Relaxed surfaces of AlSb (P-421m)

Miller indices refer to the conventional cell with roughly a = 5.9 Å, c = 10.5 Å. A slab's termination, or an adsorbate's site, needn't be the most stable one. Unless it was free, the lattice is the bulk crystal's, which may come from another functional.

A (102) slab (18 Al and 18 Sb atoms), relaxed in r2SCAN+rVV10:
36
Lattice="5.9145 0 0 0 15.8203 0 0 0 24.0984" pbc="T T F"
Sb 0.078 3.612 6.794
Sb 0.909 8.773 7.167
Sb 2.049 13.134 7.22
Al 5.304 1.25 7.809
Al 0.252 11.264 7.782
Al 4.146 4.899 8.147
Al 1.023 15.216 8.591
Sb 4.812 7.471 8.697
Al 1.891 3.7 8.773
Sb 3.807 11.64 8.958
Sb 2.932 1.245 9.052
Al 2.768 9.162 9.063
Sb 5.88 14.857 11.02
Al 5.837 6.998 11.113
Sb 0.927 4.515 11.189
Al 4.908 12.391 11.337
Al 3.831 0.698 11.508
Sb 1.88 8.748 11.555
Sb 4.837 2.992 12.544
Al 0.874 11.042 12.59
Al 1.95 15.169 12.762
Sb 3.884 7.225 12.91
Al 2.879 4.741 12.985
Sb 2.923 12.704 13.078
Al 5.725 2.578 15.036
Sb 5.889 10.494 15.047
Sb 0.85 0.1 15.14
Al 4.848 8.04 15.325
Sb 1.855 4.269 15.402
Al 3.98 12.344 15.508
Al 1.189 6.841 15.951
Al 3.209 0.476 16.317
Al 2.347 10.49 16.29
Sb 3.867 2.967 16.931
Sb 5.006 14.426 16.878
Sb 3.035 8.128 17.304

A (103) slab (24 Al and 24 Sb atoms), relaxed in r2SCAN+rVV10 with the first 19 atoms held:
48
Lattice="5.9145 0 0 0 20.6201 0 0 0 26.8563" pbc="T T F"
Sb 4.904 16.695 11.183
Sb 1.947 1.905 11.256
Al 4.991 5.539 11.763
Sb 0 8.028 11.973
Al 2.957 18.338 11.973
Sb 3.968 0.165 12.286
Al 0.923 3.95 12.703
Al 3.881 9.56 12.749
Sb 1.011 13.345 13.166
Sb 2.957 5.483 13.48
Al 0 15.793 13.48
Al 2.034 7.971 13.69
Sb 4.904 11.606 14.196
Sb 1.947 17.435 14.27
Al 4.991 0.45 14.776
Sb 0 2.938 14.986
Al 2.957 13.248 14.986
Sb 3.968 15.696 15.299
Al 0.923 19.481 15.717
Sb 1.037 2.781 7.138
Sb 2.191 7.069 7.926
Sb 4.934 1.011 8.103
Al 0.418 5.101 8.14
Sb 0.131 13.268 8.654
Al 3.045 2.708 8.924
Al 5.369 10.758 9.235
Sb 3.939 5.24 9.301
Al 1.095 8.798 9.647
Sb 1.068 18.317 10.057
Al 4.191 14.289 10.197
Al 0.028 0.189 10.426
Sb 2.984 10.555 10.451
Al 1.939 13.01 10.614
Al 4.117 4.797 15.772
Sb 0.958 8.245 16.185
Al 2.275 3.086 16.299
Sb 2.941 0.477 16.529
Al 5.781 10.668 16.532
Sb 1.926 12.225 17.217
Al 3.3 8.399 17.434
Sb 5.117 6.468 17.61
Al 4.823 15.873 17.854
Sb 0.044 18.332 18.016
Al 1.155 14.551 18.286
Sb 3.961 10.729 18.512
Al 3.759 19.638 18.511
Al 2.238 17.809 19.365
Sb 3.063 15.407 19.902

A (110) slab (18 Al and 18 Sb atoms), relaxed in r2SCAN+rVV10 with the first 12 atoms held:
36
Lattice="8.3644 0 0 0 10.505 0 0 0 25.5208" pbc="T T F"
Al 0.785 6.701 11.322
Al 3.397 6.701 11.322
Sb 4.844 8.988 11.322
Sb 7.703 8.988 11.322
Al 6.273 3.804 12.628
Sb 2.091 1.516 12.752
Al 0 0 13.413
Al 4.182 0 13.413
Sb 0 5.252 13.413
Sb 4.182 5.252 13.413
Sb 6.273 1.516 14.075
Al 2.091 3.804 14.199
Sb 0.663 9.212 6.926
Sb 3.519 9.212 6.926
Sb 6.273 1.613 8.211
Al 4.951 7.572 8.344
Al 7.596 7.572 8.344
Al 4.341 0.064 9.102
Al 8.206 0.064 9.102
Sb 4.346 5.158 9.247
Sb 8.201 5.158 9.247
Al 2.091 3.953 9.281
Sb 2.091 1.353 9.906
Al 6.273 3.45 10.092
Sb 0.653 8.894 15.462
Sb 3.529 8.894 15.462
Al 4.956 6.515 15.656
Al 7.591 6.515 15.656
Al 2.091 3.71 16.804
Sb 6.273 1.506 16.925
Al 0.343 0.376 17.174
Al 3.839 0.376 17.174
Al 6.273 4.187 17.46
Sb 0.183 5.304 17.839
Sb 3.999 5.304 17.839
Sb 2.091 1.599 18.64

A (113) slab (24 Al and 24 Sb atoms), relaxed in r2SCAN+rVV10 with the first 19 atoms held:
48
Lattice="8.3644 0 0 4.1822 16.3637 0 0 0 24.7468" pbc="T T F"
Al 6.273 1.84 10.561
Sb 6.273 14.638 10.563
Al 4.968 5.905 10.936
Al 7.579 5.905 10.936
Sb 4.182 3.372 11.167
Sb 8.364 3.372 11.167
Sb 10.456 13.623 11.412
Al 10.456 16.201 12.237
Al 4.182 9.95 12.51
Al 8.364 9.95 12.51
Sb 3.52 7.374 12.689
Sb 9.026 7.374 12.689
Sb 10.456 11.431 13.248
Al 6.273 14.997 13.245
Al 0.785 2.699 13.62
Al 3.397 2.699 13.62
Sb 4.182 0.165 13.852
Sb 8.364 0.165 13.852
Sb 6.273 10.417 14.097
Sb 3.519 13.717 7.154
Sb 9.028 13.717 7.154
Sb 6.273 1.844 7.807
Al 8.756 16.234 7.806
Al 12.155 16.234 7.806
Sb 4.463 6.485 8.326
Sb 8.083 6.485 8.326
Al 2.091 5.32 8.564
Sb 2.091 0.455 8.693
Al 3.391 8.488 9.539
Al 9.156 8.488 9.539
Al 2.091 2.955 9.615
Al 4.115 13.266 9.718
Al 8.432 13.266 9.718
Sb 4.85 10.675 10.018
Sb 7.697 10.675 10.018
Al 6.273 12.986 14.959
Sb 4.936 4.423 15.065
Sb 7.611 4.423 15.065
Al 4.248 7.019 15.316
Al 8.299 7.019 15.316
Al 10.456 12.311 15.8
Al 9.189 15.12 15.941
Al 11.722 15.12 15.941
Sb 6.273 8.541 16.207
Al 10.456 9.756 16.264
Sb 2.091 7.251 16.911
Sb 4.421 12.964 16.916
Sb 8.126 12.964 16.916
